Relaxed surfaces of IrCu7Pd12Pt12 (Pm-3m)

Miller indices refer to the conventional cell with roughly a = 7.7 Å. A slab's termination, or an adsorbate's site, needn't be the most stable one. Unless it was free, the lattice is the bulk crystal's, which may come from another functional.

A (111) slab (14 Cu, 2 Ir, 24 Pd and 24 Pt atoms), relaxed in r2SCAN with the first 32 atoms held:
64
Lattice="10.9058 0 0 5.4529 9.4447 0 0 0 21.015" pbc="T T F"
Pt 1.353 0.781 5.907
Pd 4.073 0.79 5.906
Pd 6.832 0.79 5.906
Pt 9.552 0.781 5.907
Pd 2.721 3.133 5.906
Pd 8.185 3.133 5.906
Cu 10.906 3.123 5.929
Pd 4.101 5.522 5.906
Pd 6.805 5.522 5.906
Pt 9.569 5.525 5.946
Pt 12.242 5.525 5.946
Pt 10.906 7.84 5.946
Pt 5.453 7.882 5.907
Cu 8.158 7.883 5.929
Cu 13.654 7.883 5.929
Ir 5.453 3.148 5.99
Cu 2.726 1.574 8.145
Cu 8.179 1.574 8.145
Pd 10.906 1.579 8.138
Pt 9.548 3.945 8.145
Pt 12.263 3.945 8.145
Cu 5.453 6.296 8.145
Pt 8.19 6.296 8.145
Cu 10.906 6.296 8.145
Pt 13.621 6.296 8.145
Pt 9.548 8.648 8.145
Pt 12.263 8.648 8.145
Pd 6.821 8.655 8.138
Pd 14.991 8.655 8.138
Pd 5.453 1.569 8.153
Pd 4.085 3.938 8.153
Pd 6.821 3.938 8.153
Pd 2.734 0.004 10.348
Pd 8.172 0.004 10.348
Pd 1.37 2.366 10.348
Pd 9.536 2.366 10.348
Pd 4.089 7.075 10.348
Pd 6.817 7.075 10.348
Ir 0 0 10.438
Pt 4.102 2.368 10.353
Pt 6.804 2.368 10.353
Pt 5.453 4.708 10.353
Cu 8.187 4.727 10.358
Pt 10.906 4.728 10.35
Cu 13.624 4.727 10.358
Pt 9.548 7.08 10.35
Pt 12.264 7.08 10.35
Cu 10.906 9.435 10.358
Cu 10.906 3.154 12.519
Cu 8.184 7.868 12.519
Cu 13.627 7.868 12.519
Pd 1.382 0.798 12.611
Pt 4.124 0.816 12.555
Pt 6.782 0.816 12.555
Pd 9.524 0.798 12.611
Cu 5.453 3.148 12.637
Pt 2.769 3.164 12.555
Pt 8.137 3.164 12.555
Pt 4.097 5.465 12.555
Pt 6.808 5.465 12.555
Pd 9.508 5.489 12.572
Pd 12.304 5.489 12.572
Pd 5.453 7.849 12.611
Pd 10.906 7.911 12.572

A (111) slab with H2O added as an adsorbate (14 Cu, 2 H, 2 Ir, 1 O, 24 Pd and 24 Pt atoms), relaxed in r2SCAN with the first 32 atoms held:
67
Lattice="10.9058 0 0 5.4529 9.4447 0 0 0 21.015" pbc="T T F"
Pd 1.374 0.793 5.905
Pt 4.122 0.813 5.936
Pt 6.783 0.813 5.936
Pd 9.532 0.793 5.905
Cu 5.453 3.148 5.859
Pt 2.766 3.163 5.936
Pt 8.14 3.163 5.936
Pt 4.096 5.468 5.936
Pt 6.81 5.468 5.936
Pd 9.509 5.49 5.932
Pd 12.303 5.49 5.932
Pd 5.453 7.858 5.905
Pd 10.906 7.91 5.932
Cu 10.906 3.158 5.977
Cu 8.187 7.866 5.977
Cu 13.624 7.866 5.977
Ir 0 0 8.144
Pd 2.736 0 8.144
Cu 5.453 0 8.144
Pd 8.17 0 8.144
Pd 1.368 2.369 8.144
Pt 4.095 2.364 8.135
Pt 6.811 2.364 8.135
Pd 9.538 2.369 8.144
Cu 2.726 4.722 8.144
Pt 5.453 4.716 8.135
Cu 8.179 4.722 8.144
Pd 4.085 7.076 8.144
Pd 6.821 7.076 8.144
Pt 10.906 4.729 8.153
Pt 9.548 7.08 8.153
Pt 12.263 7.08 8.153
Pd 5.454 1.566 10.345
Pd 10.907 1.578 10.346
Pd 4.083 3.941 10.344
Pd 6.824 3.94 10.347
Pd 6.82 8.657 10.346
Pd 14.992 8.656 10.346
Cu 2.726 1.574 10.392
Cu 8.181 1.575 10.394
Pt 9.547 3.941 10.353
Pt 12.265 3.943 10.351
Cu 5.454 6.297 10.395
Pt 8.186 6.297 10.353
Cu 10.907 6.297 10.353
Pt 13.626 6.298 10.352
Pt 9.547 8.651 10.351
Pt 12.266 8.651 10.352
Pt 1.351 0.78 12.598
Pd 4.064 0.773 12.586
Pd 6.846 0.774 12.588
Pt 9.559 0.779 12.597
Pd 2.702 3.132 12.587
Pd 8.209 3.135 12.589
Cu 10.909 3.124 12.57
Ir 5.458 3.151 12.574
Pd 4.092 5.541 12.588
Pd 6.819 5.542 12.59
Pt 9.575 5.528 12.555
Pt 12.242 5.526 12.557
Pt 10.908 7.839 12.557
Pt 5.454 7.889 12.596
Cu 8.16 7.885 12.57
Cu 13.655 7.884 12.57
O 5.434 3.14 14.766
H 5.434 2.197 14.986
H 4.546 3.462 14.981

A (111) slab with H2O added as an adsorbate (14 Cu, 2 H, 2 Ir, 1 O, 24 Pd and 24 Pt atoms), relaxed in r2SCAN with the first 32 atoms held:
67
Lattice="10.9058 0 0 5.4529 9.4447 0 0 0 21.015" pbc="T T F"
Pt 1.353 0.781 5.907
Pd 4.073 0.79 5.906
Pd 6.832 0.79 5.906
Pt 9.552 0.781 5.907
Pd 2.721 3.133 5.906
Pd 8.185 3.133 5.906
Cu 10.906 3.123 5.929
Pd 4.101 5.522 5.906
Pd 6.805 5.522 5.906
Pt 9.569 5.525 5.946
Pt 12.242 5.525 5.946
Pt 10.906 7.84 5.946
Pt 5.453 7.882 5.907
Cu 8.158 7.883 5.929
Cu 13.654 7.883 5.929
Ir 5.453 3.148 5.99
Cu 2.726 1.574 8.145
Cu 8.179 1.574 8.145
Pd 10.906 1.579 8.138
Pt 9.548 3.945 8.145
Pt 12.263 3.945 8.145
Cu 5.453 6.296 8.145
Pt 8.19 6.296 8.145
Cu 10.906 6.296 8.145
Pt 13.621 6.296 8.145
Pt 9.548 8.648 8.145
Pt 12.263 8.648 8.145
Pd 6.821 8.655 8.138
Pd 14.991 8.655 8.138
Pd 5.453 1.569 8.153
Pd 4.085 3.938 8.153
Pd 6.821 3.938 8.153
Pd 8.169 0.001 10.345
Pd 9.53 2.365 10.349
Pt 10.904 4.726 10.347
Pd 4.085 7.075 10.345
Pd 6.813 7.071 10.348
Pt 9.544 7.08 10.347
Pt 12.259 7.078 10.349
Pd 2.726 0.004 10.358
Pd 1.366 2.359 10.359
Pt 4.095 2.364 10.35
Pt 6.799 2.367 10.354
Pt 5.448 4.705 10.354
Cu 8.183 4.725 10.361
Cu 13.619 4.728 10.357
Cu 10.902 9.431 10.358
Ir 0.01 0.006 10.461
Cu 10.89 3.157 12.51
Cu 8.177 7.854 12.509
Cu 13.612 7.86 12.519
Pt 4.124 0.81 12.557
Pt 6.77 0.81 12.558
Pd 9.495 0.786 12.615
Cu 5.444 3.144 12.634
Pt 2.763 3.17 12.558
Pt 8.129 3.161 12.562
Pt 4.086 5.46 12.558
Pt 6.801 5.461 12.562
Pd 9.499 5.486 12.576
Pd 12.291 5.486 12.579
Pd 5.429 7.831 12.615
Pd 10.895 7.904 12.579
Pd 1.333 0.771 12.677
O 1.644 0.969 14.986
H 1.922 1.897 15.004
H 2.469 0.476 15.093

A (111) slab with NH3 added as an adsorbate (14 Cu, 3 H, 2 Ir, 1 N, 24 Pd and 24 Pt atoms), relaxed in r2SCAN with the first 32 atoms held:
68
Lattice="10.9058 0 0 5.4529 9.4447 0 0 0 21.015" pbc="T T F"
Pd 1.374 0.793 5.905
Pt 4.122 0.813 5.936
Pt 6.783 0.813 5.936
Pd 9.532 0.793 5.905
Cu 5.453 3.148 5.859
Pt 2.766 3.163 5.936
Pt 8.14 3.163 5.936
Pt 4.096 5.468 5.936
Pt 6.81 5.468 5.936
Pd 9.509 5.49 5.932
Pd 12.303 5.49 5.932
Pd 5.453 7.858 5.905
Pd 10.906 7.91 5.932
Cu 10.906 3.158 5.977
Cu 8.187 7.866 5.977
Cu 13.624 7.866 5.977
Ir 0 0 8.144
Pd 2.736 0 8.144
Cu 5.453 0 8.144
Pd 8.17 0 8.144
Pd 1.368 2.369 8.144
Pt 4.095 2.364 8.135
Pt 6.811 2.364 8.135
Pd 9.538 2.369 8.144
Cu 2.726 4.722 8.144
Pt 5.453 4.716 8.135
Cu 8.179 4.722 8.144
Pd 4.085 7.076 8.144
Pd 6.821 7.076 8.144
Pt 10.906 4.729 8.153
Pt 9.548 7.08 8.153
Pt 12.263 7.08 8.153
Pd 5.453 1.569 10.35
Pd 10.906 1.578 10.346
Pd 4.084 3.938 10.349
Pd 6.82 3.938 10.35
Pd 6.819 8.656 10.346
Pd 14.992 8.656 10.346
Cu 2.727 1.575 10.394
Cu 8.178 1.575 10.394
Pt 9.546 3.941 10.353
Pt 12.265 3.941 10.353
Cu 5.453 6.296 10.394
Pt 8.186 6.296 10.353
Cu 10.906 6.296 10.356
Pt 13.625 6.297 10.353
Pt 9.546 8.652 10.353
Pt 12.265 8.652 10.353
Pt 1.349 0.779 12.599
Pd 4.062 0.772 12.588
Pd 6.845 0.772 12.587
Pt 9.557 0.778 12.598
Pd 2.699 3.132 12.589
Ir 5.45 3.15 12.629
Pd 8.207 3.131 12.587
Cu 10.905 3.123 12.57
Pd 4.09 5.541 12.589
Pd 6.816 5.541 12.588
Pt 9.572 5.526 12.56
Pt 12.24 5.526 12.56
Pt 10.906 7.837 12.56
Pt 5.453 7.887 12.599
Cu 8.158 7.883 12.57
Cu 13.653 7.884 12.57
N 5.436 3.158 14.729
H 5.436 2.206 15.082
H 4.611 3.634 15.079
H 6.261 3.634 15.082

A (111) slab with NH3 added as an adsorbate (14 Cu, 3 H, 2 Ir, 1 N, 24 Pd and 24 Pt atoms), relaxed in r2SCAN with the first 32 atoms held:
68
Lattice="10.9058 0 0 5.4529 9.4447 0 0 0 21.015" pbc="T T F"
Pd 1.374 0.793 5.905
Pt 4.122 0.813 5.936
Pt 6.783 0.813 5.936
Pd 9.532 0.793 5.905
Cu 5.453 3.148 5.859
Pt 2.766 3.163 5.936
Pt 8.14 3.163 5.936
Pt 4.096 5.468 5.936
Pt 6.81 5.468 5.936
Pd 9.509 5.49 5.932
Pd 12.303 5.49 5.932
Pd 5.453 7.858 5.905
Pd 10.906 7.91 5.932
Cu 10.906 3.158 5.977
Cu 8.187 7.866 5.977
Cu 13.624 7.866 5.977
Ir 0 0 8.144
Pd 2.736 0 8.144
Cu 5.453 0 8.144
Pd 8.17 0 8.144
Pd 1.368 2.369 8.144
Pt 4.095 2.364 8.135
Pt 6.811 2.364 8.135
Pd 9.538 2.369 8.144
Cu 2.726 4.722 8.144
Pt 5.453 4.716 8.135
Cu 8.179 4.722 8.144
Pd 4.085 7.076 8.144
Pd 6.821 7.076 8.144
Pt 10.906 4.729 8.153
Pt 9.548 7.08 8.153
Pt 12.263 7.08 8.153
Pd 5.453 1.542 10.331
Pd 10.905 1.579 10.347
Pd 4.073 3.945 10.334
Pd 6.832 3.945 10.334
Pt 9.546 3.937 10.347
Pt 12.265 3.937 10.348
Pd 6.825 8.661 10.343
Pd 14.986 8.66 10.343
Cu 2.727 1.573 10.393
Cu 8.178 1.572 10.394
Cu 5.453 6.301 10.399
Pt 8.186 6.295 10.355
Cu 10.905 6.309 10.375
Pt 13.625 6.295 10.355
Pt 9.559 8.631 10.384
Pt 12.251 8.631 10.384
Ir 5.453 3.158 12.497
Pt 9.574 5.517 12.548
Cu 8.134 7.89 12.544
Cu 13.674 7.89 12.546
Pt 1.351 0.786 12.599
Pd 4.064 0.829 12.593
Pd 6.841 0.828 12.595
Pt 9.554 0.786 12.599
Cu 10.905 3.126 12.567
Pd 2.711 3.151 12.6
Pd 8.194 3.151 12.599
Pd 4.098 5.527 12.601
Pd 6.808 5.527 12.601
Pt 12.237 5.519 12.55
Pt 5.452 7.891 12.596
Pt 10.905 7.894 12.672
N 10.876 7.765 14.809
H 10.834 6.794 15.098
H 11.714 8.193 15.187
H 10.066 8.256 15.172
